Relaxed surfaces of NbGeAs (P4/nmm)

Miller indices refer to the conventional cell with roughly a = 3.6 Å, c = 8.0 Å. A slab's termination, or an adsorbate's site, needn't be the most stable one. Unless it was free, the lattice is the bulk crystal's, which may come from another functional.

A (001) slab (2 As, 2 Ge and 2 Nb atoms), relaxed in RPBE:
6
Lattice="3.6231 0 0 0 3.6231 0 0 0 21.0393" pbc="T T F"
As 2.717 2.717 7.42
Nb 0.906 0.906 8.449
Ge 2.717 0.906 10.52
Ge 0.906 2.717 10.52
Nb 2.717 2.717 12.591
As 0.906 0.906 13.619

A (001) slab with H added as an adsorbate (4 As, 4 Ge, 1 H and 4 Nb atoms), relaxed in RPBE with the first 8 atoms held:
13
Lattice="3.6231 3.6231 0 -3.6231 3.6231 0 0 0 21.0393" pbc="T T F"
As -0.906 2.717 6.17
As 2.717 2.717 6.17
Nb 0.906 0.906 7.199
Nb 0.906 4.529 7.199
Ge -0.906 0.906 9.27
Ge -2.717 2.717 9.27
Ge 0.906 2.717 9.27
Ge -0.906 4.529 9.27
Nb -0.906 2.717 11.337
Nb 2.717 2.717 11.337
As 0.906 0.906 12.309
As 0.906 4.529 12.48
H 0.906 0.906 13.834

A (001) slab with H added as an adsorbate (4 As, 4 Ge, 1 H and 4 Nb atoms), relaxed in RPBE with the first 8 atoms held:
13
Lattice="3.6231 3.6231 0 -3.6231 3.6231 0 0 0 21.0393" pbc="T T F"
As -0.906 2.717 6.17
As 2.717 2.717 6.17
Nb 0.906 0.906 7.199
Nb 0.906 4.529 7.199
Ge -0.906 0.906 9.27
Ge -2.717 2.717 9.27
Ge 0.906 2.717 9.27
Ge -0.906 4.529 9.27
Nb 2.717 2.717 11.313
Nb -0.906 2.717 11.464
As 0.906 0.906 12.408
As 0.906 4.529 12.408
H 2.717 2.717 13.109
